Relaxed structures from a DFT study of an O vacancy holding one H in amorphous InGaZnO4 of low density (4.75 g/cm³)

They can include metastable forms and reference structures, such as a clean host or a free molecule. Learned potentials proposed many of the starting structures, and made any amorphous part.

A periodic cell (Ga24HIn24O95Zn24, charge +1), relaxed in r2SCAN:
168
Lattice="13.8357 0 0 0 13.8357 0 0 0 13.8357" pbc="T T T"
O 8.562 8.59 0.125
O 5.319 11.463 0.207
O 6.964 5.276 0.258
O 13.266 10.249 0.272
In 2.864 7.369 0.429
O 11.758 7.899 0.594
Zn 1.369 10.551 0.565
O 3.05 9.552 0.677
O 10.208 11.286 0.71
O 0.839 7.503 0.78
Zn 8.671 4.619 0.927
Ga 8.632 10.29 0.99
O 9.775 6.128 1.261
In 11.508 9.816 1.34
O 8.744 2.82 1.553
Zn 8.006 13.417 1.646
Zn 5.769 5.565 1.654
O 13.285 5.397 1.804
O 4.161 6.732 1.865
Zn 8.52 7.546 1.919
Zn 11.58 6.272 1.966
O 7.579 11.429 1.957
Ga 5.757 11.799 1.954
O 6.055 13.605 2.154
O 9.561 9.252 2.454
O 1.22 10.855 2.547
Zn 0.631 6.708 2.604
O 7.063 6.669 2.704
O 4.745 4.393 3.021
O 8.775 0.414 3.23
Ga 8.442 2.272 3.225
O 4.582 11.245 3.208
O 12.056 10.44 3.257
Ga 3.84 5.93 3.503
Ga 13.787 9.991 3.549
Ga 2.791 10.991 3.487
O 6.644 2.301 3.581
Ga 5.936 0.609 3.748
O 11.214 6.791 3.82
O 0.142 8.173 3.784
O 2.107 6.263 4.059
In 10.28 10.058 4.291
O 4.386 1.354 4.354
Ga 5.079 3.169 4.368
Ga 6.59 6.997 4.421
O 3.077 9.379 4.356
O 6.466 8.801 4.635
O 9.185 3.106 4.755
Zn 9.662 6.909 4.789
Zn 4.874 9.853 4.768
O 2.354 12.299 4.772
Ga 8.595 13.29 4.786
Zn 12.654 7.131 4.936
O 8.847 11.479 4.925
O 4.912 6.431 4.967
O 6.795 13.561 5.201
Zn 3.256 0.106 5.256
O 8.048 6.086 5.265
In 1.726 8.228 5.375
O 0.332 10.199 5.401
O 1.692 1.3 5.562
O 3.596 3.786 5.58
O 9.25 8.72 5.551
O 13.338 13.09 5.644
O 12.476 2.206 5.653
Ga 8.066 4.279 5.671
O 9.984 0.169 5.781
Zn 10.478 2.073 5.795
O 6.293 3.851 5.764
Zn 1.859 5.349 5.762
In 7.564 10.035 5.835
Ga 0.957 11.895 5.859
Ga 13.807 1.01 6.038
O 0.328 6.725 6.157
O 11.214 10.654 6.215
O 5.754 10.959 6.184
In 11.384 12.655 6.348
Ga 2.471 2.657 6.507
Zn 13.049 3.821 6.51
O 11.692 7.998 6.539
Ga 5.893 12.721 6.648
In 4.968 5.144 6.749
Zn 12.801 9.673 6.743
O 1.09 3.919 6.915
O 4.3 13.545 6.91
O 11.719 5.068 6.964
O 2.516 8.826 7.234
O 3.028 5.809 7.358
O 8.681 4.35 7.454
In 10.032 8.858 7.562
O 1.101 11.717 7.655
O 10.535 2.428 7.79
In 12.799 6.782 7.847
O 5.654 6.956 7.771
O 13.803 1.124 7.943
O 7.975 9.6 7.927
O 3.038 1.968 8.09
Ga 10.486 4.241 8.073
O 7.048 12.772 8.107
Zn 11.953 1.389 8.21
H 9.08 7.245 8.35
In 3.697 7.591 8.341
O 11.738 13.27 8.318
O 13.479 8.985 8.436
Zn 1.428 9.92 8.419
O 5.347 3.915 8.537
In 3.585 13.753 8.834
In 7.362 3.66 8.882
In 1.74 5.023 8.864
In 0.197 13.117 8.909
In 6.941 7.991 8.96
O 10.795 10.095 9.103
Zn 7.885 11.154 9.069
O 13.64 5.46 9.215
Ga 4.02 2.908 9.323
O 3.809 11.628 9.256
O 11.553 7.427 9.549
Ga 7.707 13.751 9.514
O 7.466 1.735 9.669
O 10.697 4.819 9.777
O 2.498 6.771 9.893
O 4.951 8.56 9.89
Ga 12.25 9.161 9.862
In 11.063 12.042 9.869
O 9.038 12.543 9.927
O 1.915 13.436 10.039
Ga 4.881 10.449 10.083
O 13.189 11.698 10.14
O 4.595 1.38 10.18
In 9.423 6.448 10.226
O 2.84 3.95 10.25
O 7.728 5.1 10.297
O 1.815 9.645 10.309
O 6.644 10.688 10.471
O 7.992 7.955 10.717
In 12.438 5.957 10.867
In 2.317 11.604 10.992
Ga 6.162 1.49 11.119
Ga 1.72 7.964 11.067
O 6.668 13.561 11.129
O 5.101 5.823 11.65
Ga 4.883 7.621 11.621
O 12.393 9.45 11.633
Zn 3.256 5.133 11.715
O 0.207 7.17 11.836
O 4.227 10.983 11.787
O 11.331 12.515 11.907
O 10.511 6.393 11.994
In 6.938 4.686 12.176
O 3.177 8.019 12.255
Zn 7.635 9.063 12.268
In 13.082 11.343 12.257
In 6.338 11.896 12.258
O 6.569 2.609 12.438
O 12.619 4.664 12.51
Zn 10.734 4.454 12.625
O 1.253 11.649 12.744
O 9.048 3.787 12.848
O 5.714 8.796 12.771
O 8.1 10.991 12.888
In 9.613 12.482 12.941
Zn 13.233 8.4 13.208
O 2.303 5.429 13.309
Ga 4.376 9.985 13.384
Zn 10.094 7.392 13.537
Zn 8.298 2.102 13.569
O 8.483 0.167 13.712
In 0.27 5.554 13.701

A periodic cell (Ga24HIn24O95Zn24, charge +1), relaxed in HSE06:
168
Lattice="13.8357 0 0 0 13.8357 0 0 0 13.8357" pbc="T T T"
O 8.568 8.591 0.119
O 5.327 11.458 0.187
O 6.961 5.251 0.261
O 13.262 10.258 0.255
In 2.849 7.356 0.416
O 11.761 7.912 0.603
O 3.027 9.54 0.621
Zn 1.366 10.593 0.559
O 10.208 11.272 0.716
O 0.838 7.464 0.778
Zn 8.679 4.609 0.921
Ga 8.637 10.278 0.996
O 9.774 6.127 1.264
In 11.517 9.82 1.335
O 8.765 2.818 1.569
Zn 5.761 5.569 1.652
Zn 8.01 13.406 1.658
O 13.28 5.383 1.81
O 4.133 6.719 1.854
Zn 8.511 7.54 1.906
O 7.567 11.418 1.934
Ga 5.75 11.8 1.936
Zn 11.571 6.257 1.996
O 6.056 13.596 2.16
O 9.559 9.255 2.46
O 1.22 10.857 2.549
Zn 0.636 6.697 2.61
O 7.041 6.69 2.701
O 4.73 4.387 3.019
O 8.769 0.414 3.241
Ga 8.445 2.272 3.233
O 12.053 10.418 3.248
O 4.568 11.224 3.171
Ga 3.835 5.925 3.501
Ga 13.787 9.992 3.549
Ga 2.784 11.004 3.497
O 6.646 2.306 3.577
Ga 5.944 0.617 3.743
O 0.147 8.176 3.788
O 11.219 6.746 3.853
O 2.112 6.268 4.071
O 4.392 1.353 4.343
In 10.272 10.081 4.283
Ga 5.073 3.169 4.364
Ga 6.59 6.988 4.424
O 3.068 9.402 4.375
O 6.464 8.786 4.67
Zn 4.884 9.862 4.747
O 9.177 3.103 4.763
Zn 9.676 6.922 4.831
O 2.343 12.313 4.77
Ga 8.594 13.293 4.796
Zn 12.657 7.149 4.948
O 8.83 11.479 4.912
O 4.916 6.413 4.963
O 6.798 13.578 5.204
Zn 3.248 0.125 5.259
O 8.052 6.076 5.252
In 1.722 8.244 5.374
O 0.326 10.21 5.395
O 1.689 1.316 5.581
O 12.489 2.218 5.631
O 3.601 3.779 5.59
O 9.264 8.743 5.559
O 13.339 13.104 5.643
Ga 8.062 4.276 5.679
O 9.995 0.161 5.776
Zn 10.493 2.071 5.785
O 6.29 3.857 5.756
Zn 1.862 5.362 5.78
In 7.566 10.036 5.83
Ga 0.949 11.902 5.855
Ga 13.803 1.022 6.041
O 0.337 6.751 6.171
O 11.221 10.68 6.181
O 5.773 10.981 6.157
In 11.397 12.666 6.345
Ga 2.465 2.673 6.522
Zn 13.045 3.828 6.504
O 11.688 8.006 6.559
Ga 5.89 12.735 6.642
In 4.971 5.134 6.748
Zn 12.787 9.687 6.747
O 1.089 3.931 6.926
O 4.293 13.543 6.917
O 11.726 5.083 6.981
O 2.521 8.822 7.229
O 3.044 5.792 7.37
O 8.674 4.34 7.464
In 10.023 8.849 7.571
O 1.08 11.717 7.649
O 10.564 2.449 7.776
O 5.654 6.949 7.785
O 13.78 1.11 7.944
In 12.806 6.792 7.854
O 7.962 9.596 7.919
O 3.047 1.975 8.095
Ga 10.488 4.252 8.074
O 7.03 12.791 8.108
Zn 11.927 1.362 8.251
In 3.7 7.587 8.318
O 11.716 13.257 8.315
H 9.105 7.254 8.351
O 13.478 8.998 8.436
Zn 1.435 9.918 8.422
O 5.364 3.904 8.532
In 3.593 13.76 8.838
In 7.367 3.659 8.898
In 1.745 5.043 8.879
In 0.208 13.122 8.906
In 6.928 8.009 8.954
O 10.806 10.096 9.082
Zn 7.859 11.166 9.05
O 13.649 5.474 9.217
Ga 4.027 2.914 9.321
O 3.815 11.645 9.273
Ga 7.709 13.755 9.511
O 11.572 7.422 9.557
O 7.465 1.734 9.673
O 10.69 4.825 9.778
O 2.469 6.817 9.84
O 4.944 8.555 9.886
Ga 12.247 9.157 9.856
In 11.057 12.036 9.867
O 9.042 12.546 9.88
O 1.924 13.435 10.027
Ga 4.862 10.441 10.09
O 13.175 11.75 10.147
O 4.6 1.384 10.179
O 2.856 3.969 10.245
In 9.415 6.43 10.245
O 7.74 5.068 10.33
O 1.814 9.672 10.325
O 6.626 10.689 10.458
O 7.985 7.94 10.695
In 12.456 5.969 10.867
In 2.32 11.624 11.003
Ga 6.164 1.478 11.122
Ga 1.717 7.975 11.051
O 6.68 13.556 11.136
Ga 4.872 7.598 11.61
O 12.4 9.474 11.615
O 5.103 5.803 11.668
Zn 3.274 5.073 11.774
O 0.208 7.19 11.827
O 4.219 10.979 11.788
O 11.31 12.496 11.904
O 10.518 6.385 11.992
In 6.934 4.656 12.192
O 3.167 7.957 12.242
In 13.079 11.355 12.245
In 6.347 11.883 12.242
Zn 7.631 9.048 12.268
O 6.569 2.593 12.44
O 12.64 4.667 12.492
Zn 10.748 4.436 12.586
O 1.237 11.692 12.735
O 5.701 8.785 12.75
O 9.065 3.77 12.856
O 8.107 10.995 12.871
In 9.621 12.47 12.965
Zn 13.229 8.403 13.202
O 2.286 5.39 13.336
Ga 4.381 9.981 13.377
Zn 10.11 7.378 13.548
Zn 8.329 2.091 13.584
O 8.522 0.159 13.732
In 0.266 5.522 13.722

A periodic cell (Ga24HIn24O95Zn24, net moment 1 μB), relaxed in r2SCAN:
168
Lattice="13.8357 0 0 0 13.8357 0 0 0 13.8357" pbc="T T T"
O 8.548 8.489 0.096
O 13.284 10.145 0.074
O 5.263 11.423 0.153
O 7.019 5.173 0.333
O 10.258 11.142 0.257
In 2.911 7.196 0.399
O 2.86 9.383 0.381
O 11.803 7.814 0.537
Zn 1.378 10.662 0.484
Ga 8.676 10.254 0.789
O 0.912 7.35 0.865
Zn 8.724 4.572 0.994
O 9.832 6.095 1.213
In 11.508 9.768 1.192
O 8.905 2.766 1.568
Zn 8.178 13.37 1.625
Zn 5.885 5.594 1.749
O 7.666 11.414 1.772
O 13.244 5.335 1.884
O 4.248 6.744 1.856
Ga 5.851 11.811 1.863
Zn 8.675 7.577 2.032
Zn 11.562 6.26 2.108
O 6.209 13.597 2.136
O 9.643 9.329 2.285
O 1.304 10.909 2.412
Zn 0.64 6.634 2.687
O 7.22 6.647 2.766
O 4.803 4.39 2.997
O 12.11 10.521 3.009
O 4.668 11.25 3.091
O 8.883 0.396 3.241
Ga 8.55 2.252 3.253
Ga 13.816 10.107 3.447
Ga 2.865 11.053 3.411
O 6.737 2.317 3.51
Ga 3.906 5.938 3.503
Ga 6.046 0.616 3.72
O 0.155 8.253 3.698
O 11.23 6.787 3.91
O 2.155 6.286 4.028
O 3.192 9.421 4.208
In 10.34 10.159 4.173
O 4.503 1.363 4.348
Ga 5.184 3.178 4.34
Ga 6.762 7.027 4.489
O 2.453 12.466 4.572
O 6.522 8.802 4.719
Zn 4.977 9.894 4.719
O 9.25 3.107 4.786
Ga 8.678 13.324 4.839
O 5.034 6.413 4.912
Zn 12.675 7.398 4.937
O 8.896 11.536 4.924
In 1.715 8.427 5.248
O 0.584 10.365 5.172
O 6.893 13.692 5.25
Zn 3.367 0.157 5.282
Zn 9.952 7.067 5.34
O 9.295 8.837 5.291
O 8.199 6.138 5.397
O 3.693 3.812 5.515
O 13.373 13.27 5.527
O 1.79 1.357 5.618
Ga 0.984 12.083 5.612
O 12.499 2.266 5.658
Ga 8.149 4.33 5.674
O 6.384 3.842 5.751
Zn 1.814 5.532 5.778
O 11.596 10.806 5.765
O 10.03 0.221 5.888
Zn 10.521 2.109 5.88
In 7.718 9.973 5.944
Ga 0.04 1.128 6.052
O 5.889 11.039 6.087
O 0.37 6.875 6.179
In 11.48 12.696 6.302
Ga 2.497 2.813 6.452
Zn 12.999 3.91 6.463
O 11.574 7.88 6.551
In 4.998 5.16 6.679
Ga 6.047 12.744 6.657
O 1.047 3.999 6.809
O 11.626 5.084 6.951
O 2.694 8.896 7.004
O 4.457 13.612 7.008
Zn 11.827 9.664 7.271
O 3.015 5.714 7.377
O 1.475 12.172 7.365
O 8.697 4.247 7.498
O 5.521 6.925 7.711
In 12.781 6.787 7.801
O 10.613 2.434 7.917
Zn 1.72 10.278 7.902
O 0.027 1.198 7.963
O 7.747 9.473 7.997
O 3.012 2.239 8.121
Ga 10.49 4.255 8.137
O 7.268 12.696 8.085
O 13.656 9.71 8.17
Zn 12.011 1.351 8.282
In 3.574 7.573 8.256
O 11.917 13.199 8.35
O 5.382 3.96 8.475
H 8.491 6.82 8.709
O 10.593 10.329 8.715
In 3.553 0.277 8.758
In 7.325 3.411 8.767
In 1.588 5.055 8.819
In 0.366 13.149 8.8
In 6.85 7.89 8.9
Zn 7.895 10.994 9.083
O 13.436 5.287 9.164
O 3.078 10.716 9.285
Ga 4.016 3.173 9.38
O 1.942 7.049 9.507
Ga 7.708 13.592 9.605
O 7.476 1.577 9.712
O 12.294 7.833 9.651
O 10.628 5.016 9.792
O 4.793 8.305 9.918
In 11.171 11.949 9.862
Ga 13.364 9.583 9.955
O 2.121 13.418 9.987
Ga 4.595 10.158 10.085
O 4.594 1.611 10.198
O 13.677 11.739 10.232
O 9.023 12.424 10.246
O 2.792 4.183 10.272
In 10.463 8.839 10.275
O 6.332 10.687 10.271
In 8.901 6.102 10.395
O 7.636 4.511 10.471
In 12.334 6.015 10.842
O 7.17 7.466 11.004
In 2.049 11.507 11.002
Ga 6.152 1.421 11.147
O 1.03 9.441 11.057
O 11.947 10.07 11.15
O 6.476 13.457 11.069
Ga 1.624 7.705 11.168
O 10.377 6.98 11.639
Ga 5.124 7.343 11.579
O 4.048 10.903 11.748
O 5.08 5.51 11.784
O 11.408 12.78 11.786
Zn 3.193 5.061 11.954
O 0.119 6.943 12.033
O 3.186 7.357 12.1
In 6.188 11.737 12.123
In 6.781 4.396 12.346
Zn 7.478 8.854 12.369
In 13.013 11.559 12.358
O 12.468 4.682 12.507
O 6.588 2.334 12.613
In 9.504 12.397 12.562
Zn 10.785 4.118 12.727
O 7.98 10.843 12.707
O 5.538 8.679 12.822
O 1.185 11.924 12.839
O 9.081 3.691 12.879
Ga 4.309 9.95 13.371
O 2.22 5.138 13.548
Zn 10.117 7.301 13.519
Zn 13.494 8.256 13.466
Zn 8.376 1.971 13.64
O 8.62 0.066 13.659
In 0.196 5.418 13.793

A periodic cell (Ga24HIn24O95Zn24, net moment 1 μB), relaxed in HSE06:
168
Lattice="13.8357 0 0 0 13.8357 0 0 0 13.8357" pbc="T T T"
O 8.546 8.508 0.083
O 13.274 10.165 0.062
O 5.256 11.431 0.139
O 7.025 5.145 0.333
O 10.248 11.152 0.253
In 2.908 7.197 0.395
O 2.857 9.384 0.367
Zn 1.374 10.677 0.481
O 11.794 7.85 0.55
Ga 8.672 10.263 0.783
O 0.92 7.337 0.861
Zn 8.751 4.564 0.966
O 9.829 6.108 1.206
In 11.503 9.798 1.187
O 8.917 2.769 1.585
Zn 8.176 13.363 1.631
Zn 5.886 5.592 1.747
O 4.226 6.719 1.848
O 7.646 11.413 1.753
O 13.243 5.335 1.854
Ga 5.837 11.815 1.851
Zn 8.657 7.585 2.003
Zn 11.552 6.243 2.114
O 6.204 13.591 2.149
O 9.639 9.349 2.276
O 1.301 10.902 2.413
Zn 0.648 6.622 2.683
O 7.196 6.68 2.759
O 4.8 4.378 2.995
O 12.105 10.501 3.012
O 4.655 11.226 3.064
O 8.877 0.396 3.251
Ga 8.556 2.254 3.26
Ga 13.813 10.098 3.443
Ga 2.856 11.054 3.413
O 6.745 2.317 3.519
Ga 3.899 5.918 3.5
Ga 6.058 0.622 3.725
O 0.161 8.248 3.707
O 11.248 6.73 3.93
O 2.154 6.263 4.026
O 3.177 9.444 4.245
In 10.323 10.176 4.164
O 4.512 1.361 4.345
Ga 5.184 3.176 4.342
Ga 6.751 7.014 4.49
O 2.442 12.474 4.561
Zn 4.982 9.904 4.715
O 9.244 3.101 4.8
O 6.503 8.778 4.766
Ga 8.68 13.319 4.844
O 5.031 6.387 4.909
Zn 12.673 7.4 4.945
O 8.873 11.529 4.906
O 0.572 10.372 5.163
Zn 3.356 0.169 5.274
Zn 9.944 7.066 5.318
In 1.7 8.444 5.263
O 9.293 8.84 5.267
O 6.9 13.699 5.257
O 8.193 6.121 5.385
O 3.697 3.805 5.524
O 13.372 13.272 5.524
O 1.782 1.367 5.626
O 12.506 2.265 5.639
Ga 0.98 12.085 5.603
Ga 8.144 4.32 5.691
O 6.378 3.846 5.752
Zn 1.811 5.543 5.791
O 11.558 10.817 5.767
O 10.042 0.202 5.885
Zn 10.53 2.097 5.877
In 7.717 9.96 5.938
Ga 0.035 1.128 6.051
O 5.911 11.054 6.078
O 0.374 6.886 6.191
In 11.498 12.699 6.306
Zn 12.994 3.906 6.45
Ga 2.489 2.824 6.455
O 11.581 7.881 6.558
In 4.995 5.15 6.682
Ga 6.05 12.754 6.659
O 1.044 4.003 6.817
O 11.635 5.079 6.977
O 2.677 8.87 7.022
O 4.453 13.603 7.015
Zn 11.822 9.668 7.269
O 3.018 5.701 7.39
O 1.458 12.166 7.354
O 8.694 4.232 7.516
O 5.514 6.899 7.736
In 12.776 6.783 7.799
O 10.639 2.438 7.915
Zn 1.725 10.279 7.91
O 0.01 1.175 7.96
O 7.72 9.468 7.991
O 3.024 2.24 8.112
Ga 10.493 4.25 8.149
O 7.253 12.715 8.104
O 13.651 9.725 8.174
Zn 11.996 1.318 8.323
In 3.576 7.558 8.26
O 11.909 13.176 8.357
O 5.396 3.953 8.485
H 8.515 6.824 8.713
O 10.59 10.324 8.729
In 3.562 0.293 8.752
In 7.333 3.432 8.805
In 1.593 5.059 8.83
In 0.38 13.144 8.796
In 6.853 7.876 8.891
Zn 7.84 11.002 9.067
O 13.453 5.312 9.167
O 3.074 10.726 9.296
Ga 4.02 3.17 9.373
O 1.977 7.029 9.533
O 12.302 7.829 9.648
Ga 7.714 13.605 9.619
O 7.47 1.588 9.719
O 10.63 5.009 9.802
O 4.789 8.312 9.912
In 11.149 11.944 9.863
Ga 13.375 9.591 9.952
O 2.136 13.421 9.964
Ga 4.582 10.157 10.094
O 4.595 1.609 10.193
O 13.707 11.754 10.235
O 2.793 4.17 10.265
In 10.487 8.837 10.271
O 6.307 10.71 10.276
O 9.029 12.449 10.253
In 8.916 6.116 10.398
O 7.656 4.53 10.501
In 12.345 6.019 10.838
O 7.169 7.479 10.984
O 1.039 9.439 11.044
In 2.051 11.525 10.999
Ga 6.145 1.423 11.15
O 11.962 10.084 11.131
O 6.489 13.467 11.087
Ga 1.623 7.706 11.176
O 10.389 6.976 11.636
Ga 5.117 7.352 11.571
O 4.038 10.911 11.748
O 5.083 5.521 11.787
O 11.407 12.765 11.781
Zn 3.199 5.048 11.951
O 0.116 6.952 12.04
O 3.185 7.359 12.111
In 6.182 11.747 12.121
In 6.764 4.398 12.35
In 13.024 11.566 12.34
Zn 7.471 8.871 12.357
O 12.509 4.66 12.472
O 6.584 2.348 12.603
In 9.506 12.408 12.565
Zn 10.841 4.046 12.686
O 7.975 10.869 12.694
O 5.532 8.692 12.805
O 1.183 11.935 12.827
O 9.132 3.66 12.885
Ga 4.303 9.956 13.364
O 2.215 5.133 13.538
Zn 10.127 7.322 13.517
Zn 13.488 8.257 13.49
Zn 8.398 1.972 13.646
O 8.644 0.068 13.669
In 0.206 5.408 13.78

A periodic cell (Ga24HIn24O95Zn24, charge -1), relaxed in r2SCAN:
168
Lattice="13.8357 0 0 0 13.8357 0 0 0 13.8357" pbc="T T T"
O 8.54 8.581 0.105
O 6.927 5.166 0.158
O 5.319 11.422 0.24
O 13.291 10.226 0.269
In 2.849 7.326 0.388
O 11.764 7.876 0.578
Zn 1.396 10.531 0.558
O 3.055 9.509 0.668
O 10.233 11.251 0.663
Zn 8.653 4.596 0.84
O 0.829 7.475 0.758
Ga 8.639 10.282 0.958
O 9.75 6.113 1.232
In 11.518 9.788 1.324
O 8.796 2.829 1.584
Zn 5.783 5.519 1.581
Zn 8.047 13.38 1.693
O 13.266 5.378 1.789
O 4.18 6.706 1.795
Zn 11.547 6.231 1.948
Zn 8.508 7.539 1.899
O 7.606 11.394 1.987
Ga 5.787 11.769 1.976
O 6.083 13.57 2.196
O 9.581 9.239 2.425
O 1.24 10.87 2.538
Zn 0.621 6.694 2.582
O 7.068 6.616 2.67
O 4.718 4.359 2.955
O 12.064 10.453 3.228
O 4.592 11.208 3.205
O 8.785 0.42 3.271
Ga 8.45 2.29 3.253
Ga 3.84 5.913 3.433
Ga 13.795 10.004 3.529
Ga 2.804 10.983 3.499
O 6.641 2.29 3.556
Ga 5.955 0.599 3.779
O 11.204 6.716 3.811
O 0.142 8.183 3.755
O 2.101 6.247 3.988
Ga 5.07 3.175 4.334
O 3.079 9.35 4.33
In 10.27 10.094 4.254
O 4.396 1.345 4.372
Ga 6.604 6.958 4.394
O 6.5 8.774 4.58
Zn 4.89 9.793 4.738
O 9.155 3.093 4.819
Zn 9.658 6.884 4.796
O 2.382 12.305 4.775
Ga 8.601 13.298 4.831
O 4.897 6.434 4.887
Zn 12.65 7.14 4.894
O 8.833 11.482 4.929
O 6.804 13.569 5.245
Zn 3.302 0.095 5.324
O 8.043 6.06 5.284
In 1.726 8.204 5.357
O 0.353 10.229 5.368
O 3.552 3.804 5.529
O 9.28 8.726 5.484
O 1.713 1.28 5.58
O 13.348 13.118 5.649
O 12.481 2.223 5.683
O 6.246 3.894 5.686
Zn 1.868 5.31 5.699
O 9.991 0.178 5.824
Ga 8.031 4.251 5.781
In 7.56 9.995 5.843
Ga 0.968 11.921 5.846
Zn 10.464 2.094 5.864
Ga 13.821 1.039 6.059
O 0.335 6.693 6.108
O 5.748 10.938 6.133
O 11.236 10.682 6.17
In 11.402 12.674 6.377
Ga 2.483 2.663 6.506
O 11.772 8.046 6.473
Zn 13.003 3.848 6.58
In 4.965 5.195 6.715
Zn 12.831 9.709 6.719
Ga 5.933 12.67 6.689
O 1.076 3.905 6.894
O 11.656 5.091 7.014
O 4.344 13.511 6.959
O 2.518 8.872 7.188
O 3 5.858 7.285
In 10.062 8.894 7.502
O 8.596 4.265 7.558
O 5.61 7.073 7.622
O 1.107 11.737 7.642
O 10.599 2.472 7.831
In 12.803 6.796 7.809
O 7.978 9.555 7.891
O 0.003 1.138 7.966
O 3.092 1.982 8.075
Ga 10.393 4.274 8.141
H 9.466 7.285 8.145
O 7.124 12.653 8.114
Zn 11.995 1.418 8.251
In 3.712 7.635 8.287
O 11.761 13.298 8.342
O 13.533 9.002 8.398
Zn 1.468 9.947 8.406
O 5.327 4.02 8.48
In 1.764 5.047 8.81
In 0.241 13.133 8.921
In 3.661 13.79 8.894
In 6.993 7.844 8.982
O 10.907 10.14 9.019
O 13.646 5.442 9.157
Zn 7.943 11 9.179
Ga 4.078 2.96 9.295
In 7.299 3.949 9.261
O 3.825 11.625 9.287
Ga 7.724 13.689 9.518
O 11.665 7.458 9.577
O 7.54 1.674 9.682
O 7.658 6.004 9.737
O 10.642 4.88 9.84
O 2.468 6.825 9.807
Ga 12.33 9.212 9.832
O 4.977 8.536 9.897
In 11.087 12.051 9.878
O 9.048 12.462 10.029
Ga 4.892 10.425 10.11
O 13.228 11.716 10.149
O 1.952 13.453 10.058
O 4.644 1.44 10.18
O 2.821 3.953 10.211
In 9.574 6.755 10.186
O 1.793 9.67 10.31
O 8.347 8.478 10.54
O 6.621 10.719 10.544
In 12.484 5.931 10.836
Ga 1.721 7.97 11.032
In 2.334 11.61 11.006
Ga 6.26 1.501 11.106
O 6.612 13.519 11.098
O 5.048 5.792 11.641
Ga 4.874 7.585 11.608
O 12.428 9.475 11.613
Zn 3.244 5.075 11.716
O 0.22 7.163 11.816
O 4.208 10.95 11.816
O 11.373 12.537 11.916
O 10.556 6.431 11.994
In 6.871 4.437 12.092
O 3.163 8.004 12.233
Zn 7.66 9.121 12.196
In 13.105 11.355 12.27
In 6.311 11.929 12.299
Zn 10.684 4.461 12.472
O 12.613 4.627 12.464
O 6.546 2.35 12.659
O 9.049 3.712 12.807
O 5.734 8.757 12.752
O 1.27 11.676 12.766
O 8.074 11.014 12.935
In 9.616 12.458 12.894
Zn 13.228 8.386 13.18
O 2.266 5.38 13.297
Ga 4.4 9.936 13.39
Zn 10.074 7.393 13.531
Zn 8.278 2.042 13.64
In 0.233 5.533 13.68
O 8.554 0.117 13.776
